Relaxed crystal structures

NaAs4O6Br (P-31m), relaxed in r2SCAN+rVV10:
{"group": "P-31m", "cell": {"a": 5.168, "c": 8.635}, "sites": [["Na", "1a", 0, 0, 0], ["As", "4h", "1/3", "2/3", 0.2818], ["O", "6k", 0.438, 0, 0.1698], ["Br", "1b", 0, 0, 0.5]]}

NaAs4O6Br (C2/m), relaxed in r2SCAN+rVV10:
{"group": "C2/m", "cell": {"a": 5.275, "b": 9.033, "c": 8.638, "beta": 99.59}, "sites": [["Na", "2a", 0, 0, 0], ["As", "8j", 0.0564, 0.3322, 0.7172], ["O", "4i", 0.4229, 0, 0.1679], ["O", "8j", 0.15, 0.2374, 0.1687], ["Br", "2c", 0, 0, 0.5]]}

NaAs4O6Cl (C2/m), relaxed in r2SCAN+rVV10:
{"group": "C2/m", "cell": {"a": 5.254, "b": 8.997, "c": 8.587, "beta": 100.08}, "sites": [["Na", "2a", 0, 0, 0], ["As", "8j", 0.0516, 0.3322, 0.7143], ["O", "4i", 0.4321, 0, 0.1697], ["O", "8j", 0.1498, 0.2342, 0.1707], ["Cl", "2c", 0, 0, 0.5]]}
